Relaxed structures from a DFT study of the aqueous cleavage of the Si-F bond of Si(OH)F2-F by water (helped by HF); 3 further explicit waters

They can include metastable forms and fragments. Learned potentials proposed many of the starting structures.

The reactants' complex (4 F, 10 H, 5 O and 1 Si atoms, singlet), relaxed in B3LYP-D4 in a continuum of water:
20
pbc="F F F"
O 0.952 1.353 -0.862
Si 2.373 0.709 -0.859
F 3.33 1.296 0.279
F 2.386 -0.878 -0.595
F 3.201 0.872 -2.217
O -1.428 -0.746 1.32
F -0.893 0.96 -2.29
O 0.564 -2.389 1.141
O -0.356 1.563 1.491
O -2.505 -0.756 -1.001
H -0.053 1.134 -1.665
H -1.029 0.201 1.429
H -0.644 -1.397 1.274
H -1.973 -0.111 -1.526
H 1.252 -1.979 0.587
H 0.995 -2.559 1.994
H 0.128 1.601 0.625
H -0.995 2.292 1.472
H -3.41 -0.405 -0.997
H -1.894 -0.763 0.4

The products' complex (4 F, 10 H, 5 O and 1 Si atoms, singlet), relaxed in B3LYP-D4 in a continuum of water:
20
pbc="F F F"
O 1.352 2.245 -0.407
Si 1.383 1.559 1.039
F 1.348 2.75 2.105
F 2.771 0.818 1.33
F 0.713 0.845 -2.494
O 0.657 -2.243 1.256
F -0.139 -2.857 -0.933
O -2.175 0.637 0.293
O -1.111 -0.551 -1.933
O 0.241 0.466 1.349
H 0.55 -1.265 1.346
H 1.608 -2.415 1.356
H 0.223 -2.61 -0.003
H 1.127 1.719 -1.224
H -0.692 0.573 0.999
H -0.771 -1.418 -1.607
H -2.523 1.535 0.163
H -2.871 0.155 0.769
H -1.572 -0.138 -1.161
H -0.119 0.195 -2.242

An intermediate (4 F, 10 H, 5 O and 1 Si atoms, singlet), relaxed in B3LYP-D4 in a continuum of water:
20
pbc="F F F"
O -0.249 -1.635 -0.495
Si -0.239 -1.274 1.37
F -0.222 -0.898 2.995
F -0.845 -2.811 1.622
F -1.755 -0.613 1.128
O 0.456 0.407 0.977
F 1.346 -1.818 1.366
O -1.163 2.222 -0.142
O -1.066 0.234 -2.066
O 2.57 0.599 -0.558
H -0.587 -0.909 -1.133
H 1.29 0.448 0.41
H -1.188 1.016 -1.479
H 0.588 -1.975 -0.851
H -0.772 3.094 -0.311
H -1.942 0.046 -2.436
H -0.174 1.097 0.629
H -2.014 2.397 0.293
H 2.564 -0.091 -1.241
H 3.403 0.464 -0.078

An intermediate (4 F, 10 H, 5 O and 1 Si atoms, singlet), relaxed in B3LYP-D4 in a continuum of water:
20
pbc="F F F"
O -0.281 -1.646 0.643
Si -0.787 -0.666 1.88
F 0.282 -0.176 3.002
F -1.293 -1.932 2.846
F -2.283 -0.03 1.854
O -0.27 0.804 0.912
F 2.315 -0.104 -2.076
O 0.062 -0.89 -1.946
O -1.54 1.297 -1.37
O 2.221 1.116 0.349
H -2.504 1.174 -1.362
H 0.726 0.915 0.703
H -1.393 2.178 -1.751
H -0.403 -2.598 0.789
H -0.04 -1.248 -1.028
H -0.53 -0.103 -1.947
H -0.784 1.025 0.081
H 1.328 -0.451 -2.042
H 2.375 0.674 -0.517
H 2.801 0.661 0.979

An intermediate (4 F, 10 H, 5 O and 1 Si atoms, singlet), relaxed in B3LYP-D4 in a continuum of water:
20
pbc="F F F"
O -1.591 -1.512 -0.324
Si -1.472 -0.127 -1.259
F 0.193 -0.433 -1.432
F -3.136 0.184 -1.107
F -1.643 -0.234 -2.883
O 0.202 -2.098 1.54
F 0.772 -0.098 2.665
O -1.097 1.368 -0.582
O 0.966 1.735 0.898
O 2.585 0.725 -0.795
H -2.485 -1.703 0.001
H 0.519 -1.017 2.144
H 0.986 -2.477 1.109
H -0.456 -1.905 0.809
H 0.113 1.639 0.336
H 0.898 1.051 1.637
H 2.942 1.342 -1.453
H 1.716 1.412 0.269
H 1.856 0.25 -1.246
H -1.867 1.9 -0.327
